Relaxed surfaces of CoSi7Ni16O32 (P-43m)

Miller indices refer to the conventional cell with roughly a = 8.1 Å. A slab's termination, or an adsorbate's site, needn't be the most stable one. Unless it was free, the lattice is the bulk crystal's, which may come from another functional.

A (100) slab (2 Co, 32 Ni, 64 O and 14 Si atoms, net moment 22 μB), relaxed in r2SCAN+U with the first 44 atoms held:
112
Lattice="8.0749 0 0 0 8.0749 0 0 0 30.1698" pbc="T T F"
Si 6.062 2.013 12.11
Si 2.013 6.062 12.11
O 1.049 1.049 13.073
Ni 3.046 1.021 13.102
O 5.108 1.054 13.069
Ni 1.021 3.046 13.102
O 7.021 2.967 13.069
Ni 7.054 5.029 13.102
O 1.054 5.108 13.069
O 2.967 7.021 13.069
O 7.025 7.025 13.073
Ni 5.029 7.054 13.102
O 3.086 3.086 13.161
O 4.989 4.989 13.161
Co 0 0 14.123
Si 4.037 4.037 14.123
Ni 5.029 1.021 15.144
Ni 7.054 3.046 15.144
O 4.989 3.086 15.085
Ni 1.021 5.029 15.144
O 3.086 4.989 15.085
Ni 3.046 7.054 15.144
O 7.025 1.049 15.172
O 2.967 1.054 15.177
O 1.054 2.967 15.177
O 7.021 5.108 15.177
O 1.049 7.025 15.172
O 5.108 7.021 15.177
Si 2.013 2.013 16.135
Si 6.062 6.062 16.135
O 1.054 1.054 17.09
O 2.972 2.972 17.094
O 5.103 5.103 17.094
O 7.021 7.021 17.09
O 4.989 0.962 17.209
Ni 7.054 1.021 17.169
Ni 5.044 3.031 17.153
O 7.113 3.086 17.209
O 0.962 4.989 17.209
Ni 3.031 5.044 17.153
Ni 1.021 7.054 17.169
O 3.086 7.113 17.209
Si 4.037 0 18.16
Si 0 4.037 18.16
O 1.394 6.681 7.048
O 3.078 1.123 7.116
O 6.876 1.199 7.103
O 5.228 2.847 7.092
O 0.983 2.954 7.093
O 6.952 4.997 7.116
O 5.121 7.092 7.093
Ni 5.041 1.011 7.158
Ni 7.064 3.034 7.158
Ni 0.862 4.922 7.156
Ni 3.153 7.213 7.156
Si 2.019 2.033 8
Si 6.042 6.056 8
O 1.084 1.041 8.962
O 2.966 3.054 8.951
O 5.021 5.109 8.951
Ni 1.03 7.045 8.983
O 7.034 6.991 8.962
Ni 7.079 0.996 9.078
Ni 5.048 3.027 9.067
O 5.006 0.957 9.188
O 7.118 3.069 9.188
O 0.959 4.964 9.177
Ni 2.98 5.095 9.159
O 3.111 7.116 9.177
Si 0.001 4.021 10.125
Si 4.054 8.074 10.125
O 3.09 0.972 11.046
O 7.103 4.985 11.046
Ni 1.028 1.002 11.057
Ni 3.038 3.027 11.083
O 0.978 3.069 11.055
Ni 5.048 5.037 11.083
O 1.064 7.011 11.141
Ni 7.073 7.047 11.057
O 5.005 7.097 11.055
O 7.026 1.049 11.16
O 5.098 2.977 11.157
O 2.981 5.094 11.165
O 3.085 0.965 19.102
O 0.967 3.107 19.126
O 7.109 4.99 19.102
O 4.968 7.108 19.126
Ni 1.023 1.043 19.19
Ni 3.035 3.021 19.155
O 5.105 2.97 19.236
Ni 5.054 5.04 19.155
O 2.985 5.09 19.215
O 1.048 7.026 19.222
Ni 7.032 7.052 19.19
O 7.038 1.037 19.252
Si 6.075 2 20.22
Si 2.027 6.047 20.155
Ni 3.133 1.03 21.13
O 5.105 1.061 21.148
O 7.014 2.97 21.148
Ni 7.045 4.942 21.13
Ni 0.943 3.096 21.167
O 3.042 3.111 21.231
O 4.964 5.033 21.231
O 1.048 5.191 21.171
O 2.884 7.027 21.171
Ni 4.978 7.132 21.167
O 1.184 1.143 21.254
O 6.932 6.89 21.254
Co 0.558 7.517 21.744
Si 3.963 4.112 22.126
O 3.886 4.189 23.638

A (100) slab (2 Co, 32 Ni, 64 O and 14 Si atoms, net moment 26 μB), relaxed in r2SCAN+U:
112
Lattice="8.0749 0 0 0 8.0749 0 0 0 30.1698" pbc="T T F"
O 3.394 1.003 7.503
O 6.316 1.186 7.562
Si 4.827 0.464 7.917
Ni 1.351 0.854 7.908
O 1.203 2.711 7.856
Ni 3.044 3.108 7.942
O 5.172 6.99 7.859
O 5.034 3.293 7.967
O 3.078 5.121 8.032
O 6.835 5.09 7.985
Ni 7.289 6.934 7.991
O 1.152 6.978 7.95
Ni 4.999 5.125 8.067
Si 6.061 2.334 8.767
Si 2.073 6.046 8.937
O 5.034 1.095 9.532
Ni 1.057 2.988 9.821
O 7.066 2.952 9.832
O 1.076 0.981 9.88
O 1.098 5.084 9.874
O 3.04 7.043 9.903
O 7.005 7.061 9.92
O 3.137 3.045 10.042
Ni 7.105 5.054 9.95
Ni 2.986 1.034 10.09
O 5.005 4.956 10.107
Ni 5.079 6.942 10.113
Si 4.037 3.99 11.038
Co 0.014 8.073 11.073
O 1.065 2.923 12.03
O 5.002 3.021 11.961
Ni 7.077 3.023 12.012
Ni 1.038 4.989 11.986
O 3.099 4.951 11.982
Ni 3.053 7.016 12.048
O 2.977 1.024 12.09
Ni 5 0.977 12.128
O 6.944 1.061 12.055
O 7.029 5.086 12.052
O 1.102 6.964 12.069
O 5.115 6.999 12.105
Si 1.998 1.999 13.03
Si 6.09 6.021 13.041
O 1.055 1.031 13.977
O 2.979 2.943 13.984
O 5.114 5.064 13.984
O 7.03 6.989 13.988
O 4.988 0.933 14.138
Ni 7.061 0.992 14.059
Ni 5.059 3 14.056
O 7.118 3.056 14.087
O 0.973 4.947 14.084
Ni 3.031 5.014 14.052
Ni 1.029 7.019 14.053
O 3.1 7.079 14.118
Si 0.015 4 15.034
Si 4.034 8.039 15.083
O 3.095 0.931 16.032
O 0.97 3.061 15.999
O 7.116 4.949 15.978
O 4.987 7.077 16.029
Ni 1.028 0.991 16.06
O 7.017 1.017 16.139
O 5.105 2.942 16.132
Ni 3.033 2.992 16.062
Ni 5.047 5.02 16.062
O 2.983 5.076 16.132
O 1.059 6.992 16.128
Ni 7.055 7.023 16.061
Si 6.048 1.959 17.086
Si 2.026 6.052 17.076
O 1.082 1.063 18.046
O 7.023 2.938 18.026
Ni 7.07 4.961 17.989
O 1.048 5.077 18.012
Ni 3.057 0.999 18.129
O 5.124 1.026 18.085
Ni 1.031 3.014 18.068
O 3.096 3.06 18.133
O 6.985 6.905 18.063
O 2.961 6.991 18.066
Ni 5.023 7.037 18.105
O 5.027 4.963 18.157
Co 8.05 8.05 19.044
Si 4.056 3.998 19.079
Ni 7.012 2.947 20.027
Ni 1.105 5.04 20.003
O 3.091 4.965 20.01
O 5.001 3.098 20.075
O 7.066 1.037 20.236
O 2.962 1.059 20.242
O 1.004 3.001 20.213
O 0.985 6.966 20.196
Ni 2.992 7.066 20.167
Ni 5.058 1.018 20.295
O 5.094 7.027 20.284
O 6.951 4.996 20.585
Si 2 2.033 21.179
Si 5.713 6.022 21.349
O 2.926 3.039 22.085
Ni 2.922 4.96 22.05
O 4.754 4.995 22.149
O 2.956 6.796 22.132
Ni 1.112 7.25 22.125
O 1.069 1.113 22.166
Ni 7.192 1.312 22.208
Ni 4.938 3.005 22.174
Si 7.583 4.787 22.199
O 5.335 1.164 22.26
O 1.057 5.132 22.258
O 7.043 3.355 22.613
O 6.861 6.277 22.555

A (100) slab (2 Co, 32 Ni, 64 O and 14 Si atoms, net moment 20.1 μB), relaxed in r2SCAN+U with the first 42 atoms held:
112
Lattice="8.0749 0 0 0 8.0749 0 0 0 29.2077" pbc="T T F"
Ni 1.021 1.021 12.039
O 3.086 0.962 11.999
O 0.962 3.086 11.999
O 7.113 4.989 11.999
O 4.989 7.113 11.999
Ni 7.054 7.054 12.039
O 7.021 1.054 12.118
Ni 3.031 3.031 12.054
O 5.103 2.972 12.113
Ni 5.044 5.044 12.054
O 2.972 5.103 12.113
O 1.054 7.021 12.118
Si 6.062 2.013 13.072
Si 2.013 6.062 13.072
O 1.049 1.049 14.035
O 5.108 1.054 14.031
O 7.021 2.967 14.031
O 1.054 5.108 14.031
O 2.967 7.021 14.031
O 7.025 7.025 14.035
Ni 3.046 1.021 14.064
Ni 1.021 3.046 14.064
O 3.086 3.086 14.123
O 4.989 4.989 14.123
Ni 7.054 5.029 14.064
Ni 5.029 7.054 14.064
Co 0 0 15.085
Si 4.037 4.037 15.085
O 4.989 3.086 16.047
O 3.086 4.989 16.047
Ni 5.029 1.021 16.106
O 7.025 1.049 16.134
O 2.967 1.054 16.139
O 1.054 2.967 16.139
Ni 7.054 3.046 16.106
Ni 1.021 5.029 16.106
O 7.021 5.108 16.139
O 1.049 7.025 16.134
O 5.108 7.021 16.139
Ni 3.046 7.054 16.106
Si 2.013 2.013 17.098
Si 6.062 6.062 17.098
Si 4.037 4.037 6.997
Co 0 0 7.381
O 6.873 1.202 7.935
O 1.202 6.873 7.935
O 4.99 3.085 7.968
O 3.085 4.99 7.968
O 2.942 1.039 8.063
Ni 4.931 0.995 8.088
O 1.039 2.942 8.063
Ni 7.079 3.144 8.088
Ni 0.995 4.931 8.088
O 7.036 5.133 8.063
O 5.133 7.036 8.063
Ni 3.144 7.079 8.088
Si 2.003 2.003 9.003
Si 6.072 6.072 9.003
O 1.029 1.029 9.955
Ni 7.035 1.04 10.04
O 2.966 2.966 9.979
Ni 5.038 3.037 10.045
Ni 3.037 5.038 10.045
O 5.109 5.109 9.979
Ni 1.04 7.035 10.04
O 7.046 7.046 9.955
O 4.983 0.968 10.109
O 7.107 3.092 10.109
O 0.968 4.983 10.109
O 3.092 7.107 10.109
Si 4.037 0 11.06
Si 0 4.037 11.06
O 1.05 1.05 18.048
O 7.025 7.025 18.048
Ni 7.055 1.02 18.144
O 2.974 2.974 18.052
Ni 5.04 3.035 18.13
Ni 3.035 5.04 18.13
O 5.101 5.101 18.052
Ni 1.02 7.055 18.144
O 4.994 0.973 18.155
O 7.102 3.081 18.155
O 0.973 4.994 18.155
O 3.081 7.102 18.155
Si 4.037 0 19.085
Si 0 4.037 19.085
O 3.079 0.95 20.023
O 0.95 3.079 20.023
O 7.124 4.995 20.023
O 4.995 7.124 20.023
Ni 1.013 1.013 20.13
Ni 3.016 3.016 20.145
Ni 5.059 5.059 20.145
Ni 7.062 7.062 20.13
O 7.02 1.055 20.243
O 5.089 2.986 20.241
O 2.986 5.089 20.241
O 1.055 7.02 20.243
Si 6.054 2.02 21.201
Si 2.02 6.054 21.201
Ni 3.062 0.98 22.049
Ni 0.98 3.062 22.049
Ni 7.095 5.013 22.049
Ni 5.013 7.095 22.049
O 5.049 1.013 22.083
O 1.215 1.215 22.106
O 2.833 2.833 22.119
O 7.062 3.025 22.083
O 1.013 5.049 22.083
O 5.242 5.242 22.119
O 6.86 6.86 22.106
O 3.025 7.062 22.083

A (110) slab (2 Co, 32 Ni, 64 O and 14 Si atoms, net moment 24 μB), relaxed in r2SCAN+U with the first 44 atoms held:
112
Lattice="8.0749 0 0 0 11.4196 0 0 0 25.4396" pbc="T T F"
Co 0 0 11.288
Ni 3.046 1.444 11.288
O 1.049 1.484 11.288
O 5.108 1.491 11.288
Si 6.062 2.846 11.288
O 5.103 4.202 11.288
Ni 3.031 4.286 11.288
O 0.962 4.364 11.288
Si 0 5.71 11.288
O 0.962 7.055 11.288
Ni 3.031 7.134 11.288
O 5.103 7.217 11.288
Si 6.062 8.573 11.288
O 1.049 9.935 11.288
O 5.108 9.929 11.288
Ni 3.046 9.976 11.288
O 7.021 2.843 12.64
O 7.113 5.71 12.633
O 7.021 8.576 12.64
Ni 5.029 0 12.731
Ni 1.021 2.876 12.72
Ni 5.044 5.71 12.712
Ni 1.021 8.544 12.72
O 2.967 0 12.778
O 7.025 0 12.772
O 3.086 2.862 12.789
O 2.972 5.71 12.795
O 3.086 8.557 12.789
Si 2.013 0 14.134
O 1.054 1.352 14.131
Si 4.037 2.855 14.143
O 4.989 4.208 14.135
Ni 7.054 4.278 14.122
Ni 7.054 7.142 14.122
O 4.989 7.212 14.135
Si 4.037 8.565 14.143
O 1.054 10.067 14.131
Ni 7.054 1.432 14.163
O 4.989 1.502 14.15
O 1.054 4.357 14.154
Si 2.013 5.71 14.151
O 1.054 7.062 14.154
O 4.989 9.918 14.15
Ni 7.054 9.987 14.163
O 3.326 2.72 7.049
O 3.279 8.503 7.025
O 2.65 11.33 7.011
Ni 1.547 2.944 7.149
O 6.716 5.649 7.068
Ni 4.802 5.692 7.119
O 2.921 5.772 7.105
O 0.922 1.443 8.328
Si 1.85 0.006 8.436
Si 4.127 2.806 8.437
O 1.027 4.35 8.356
Si 1.992 5.773 8.407
Ni 7.092 7.014 8.429
Si 4.113 8.548 8.442
O 5.088 9.847 8.42
O 0.862 10.137 8.441
O 5.137 1.532 8.462
O 5.031 4.197 8.454
Ni 7.04 4.367 8.451
O 0.967 7.025 8.485
O 5.045 7.176 8.461
Ni 7.018 1.501 8.597
Ni 7.014 9.935 8.575
O 2.879 0.035 9.733
Ni 4.959 11.401 9.735
O 6.962 0.006 9.79
O 3.102 2.851 9.761
O 2.952 5.704 9.798
Ni 1.048 8.545 9.777
O 3.107 8.563 9.769
Ni 1.034 2.903 9.87
Ni 5.03 5.703 9.877
O 7.038 8.529 9.946
O 7.056 2.9 9.957
O 7.093 5.686 9.969
O 3.031 8.572 15.449
O 3.068 2.846 15.48
O 2.938 5.741 15.525
O 7.009 5.723 15.507
O 3.024 11.412 15.467
Ni 5.06 5.708 15.61
Ni 0.983 8.547 15.594
Ni 5.133 11.401 15.639
O 7.195 0.006 15.74
Ni 0.948 2.875 15.716
O 6.97 2.87 15.719
O 6.992 8.568 15.708
Ni 3.028 1.429 16.814
Ni 3.135 9.965 16.789
Ni 3.038 4.273 16.869
Co 0.193 5.739 16.898
Ni 3.038 7.202 16.88
O 4.914 7.209 16.941
O 1.143 1.302 17.025
Si 5.945 2.939 17.019
O 4.958 4.219 16.99
Si 5.93 8.486 17.015
O 5.009 9.882 17.038
O 1.199 10.067 17.007
Si 0.182 11.418 17.005
O 4.991 1.479 17.075
O 1.217 4.211 17.177
O 1.195 7.381 17.322
Ni 0.371 8.89 18.297
O 6.748 8.277 18.377
O 7.512 11.116 18.415
O 6.656 2.745 18.452
Ni 6.204 0.966 18.631

A (210) slab (3 Co, 48 Ni, 96 O and 21 Si atoms, net moment 37 μB), relaxed in r2SCAN+U with the first 68 atoms held:
168
Lattice="8.0749 0 0 0 18.056 0 0 0 24.8619" pbc="T T F"
O 7.021 0.486 10.63
O 2.972 9.505 10.621
Ni 1.021 0.43 10.695
O 1.049 5.019 10.715
Ni 3.046 4.981 10.702
O 5.108 5.026 10.717
Ni 5.044 9.478 10.7
O 4.989 13.925 10.666
Ni 7.054 13.996 10.676
O 1.054 14.061 10.732
O 3.086 0.421 10.765
O 7.113 9.454 10.775
Si 6.062 6.311 11.146
Si 2.013 15.345 11.157
O 3.086 12.204 11.527
Ni 5.029 3.155 11.615
O 5.103 7.598 11.575
Ni 3.031 7.677 11.601
O 0.962 7.751 11.626
Ni 1.021 12.17 11.589
O 1.054 16.627 11.587
Ni 7.054 16.713 11.582
O 4.989 16.775 11.616
O 2.967 3.14 11.66
O 7.025 3.142 11.654
O 7.021 12.175 11.675
Si 4.037 0 12.051
Si 0 9.028 12.051
O 7.021 5.881 12.428
O 2.967 14.916 12.443
O 7.025 14.914 12.449
O 4.989 1.281 12.486
Ni 7.054 1.343 12.521
O 1.054 1.429 12.515
Ni 1.021 5.886 12.514
O 0.962 10.305 12.477
Ni 3.031 10.379 12.502
O 5.103 10.458 12.528
Ni 5.029 14.901 12.487
O 3.086 5.852 12.576
Si 2.013 2.711 12.946
Si 6.062 11.745 12.957
O 7.113 8.602 13.328
O 3.086 17.635 13.337
O 1.054 3.995 13.371
O 4.989 4.131 13.436
Ni 7.054 4.06 13.427
Ni 5.044 8.578 13.402
O 1.049 13.037 13.388
O 5.108 13.03 13.385
Ni 3.046 13.075 13.4
Ni 1.021 17.626 13.408
O 2.972 8.551 13.481
O 7.021 17.57 13.473
Si 4.037 5.417 13.857
Co 0 14.445 13.857
O 2.972 2.282 14.232
O 7.021 11.32 14.241
Ni 5.044 2.256 14.312
O 4.989 6.703 14.278
O 1.054 6.839 14.343
Ni 7.054 6.773 14.287
Ni 1.021 11.264 14.306
Ni 3.046 15.814 14.313
O 1.049 15.853 14.326
O 5.108 15.859 14.328
O 7.113 2.231 14.386
O 3.086 11.254 14.376
O 5.846 4.333 6.59
O 0.823 2.99 6.718
O 4.991 12.21 6.999
O 1.248 12.433 6.992
Ni 6.895 2.913 7.117
O 3.155 7.672 7.149
O 7.157 16.558 7.12
Ni 1.352 7.602 7.214
Ni 3.019 12.101 7.22
O 3.355 16.741 7.247
Ni 5.297 16.738 7.214
O 0.645 5.835 7.302
Ni 4.212 4.386 7.402
Si 1.081 4.268 7.685
Si 5.727 13.329 7.843
Ni 0.963 1.252 7.906
O 5.055 14.767 7.867
O 2.928 1.194 8.049
Ni 6.694 5.598 7.987
Ni 4.929 10.324 8.011
Ni 2.958 15.03 8.046
O 7.003 1.278 8.077
O 4.881 6.035 8.139
O 6.82 10.193 8.061
O 2.923 10.367 8.057
O 1.021 14.985 8.064
O 2.567 4.201 8.375
Si 0.004 16.223 8.382
Si 3.949 7.284 8.486
O 7.749 4.059 8.624
O 6.999 13.058 8.746
Ni 1.011 13.141 8.777
O 0.961 17.509 8.846
O 4.953 8.524 8.915
O 1.024 8.649 8.852
Ni 3.058 17.609 8.883
Ni 7.007 8.556 8.969
O 3.124 13.111 8.956
O 5.131 17.671 8.966
Si 1.992 9.948 9.327
Si 6.055 0.932 9.355
O 1.156 2.12 9.723
Ni 3.098 2.193 9.696
O 2.962 6.822 9.747
O 1.036 11.234 9.731
Ni 7.062 11.218 9.741
O 7.102 15.795 9.713
O 5.081 2.183 9.763
O 7.012 6.713 9.82
Ni 0.938 6.796 9.843
O 4.968 11.391 9.79
Ni 5.066 15.832 9.81
O 3.014 15.81 9.911
Co 0.11 3.473 10.35
Si 4.021 12.647 10.271
Si 2.004 8.131 14.749
Si 6.138 17.058 14.725
Ni 2.98 0.509 15.066
O 3.054 4.969 15.113
O 1.059 9.404 15.175
Ni 5.049 13.878 15.235
O 1.012 0.57 15.255
Ni 0.958 4.936 15.26
O 6.906 4.925 15.284
O 5.022 9.547 15.28
Ni 7.091 9.461 15.311
O 5.061 0.089 15.434
O 2.954 14.066 15.38
O 6.991 13.968 15.463
Si 0.059 1.872 15.683
Si 4.045 10.845 15.725
O 7.143 16.765 15.945
O 1.099 3.092 16.029
Ni 2.996 3.222 15.979
O 2.937 7.741 16.02
Ni 4.921 7.716 16.064
O 5.02 12.114 16.094
Ni 6.996 12.075 16.145
Ni 0.972 16.769 16.108
O 6.929 7.607 16.227
O 1.028 12.346 16.218
Si 1.613 13.816 16.215
O 2.964 16.919 16.157
O 4.991 3.243 16.357
Si 5.877 4.67 16.58
Ni 2.96 6.022 16.83
O 4.83 5.881 16.898
Ni 1.256 10.4 16.93
Si 4.391 17.284 16.9
O 7.326 1.512 17.008
O 7.428 10.42 16.993
O 3.124 10.48 16.976
Ni 6.863 15.201 16.972
O 1.163 5.819 17.095
O 0.906 14.939 17.081
Co 7.628 6.401 17.398
O 5.125 15.946 17.361
Ni 5.631 1.773 17.577
O 4.257 0.529 17.83
O 6.832 4.763 17.879
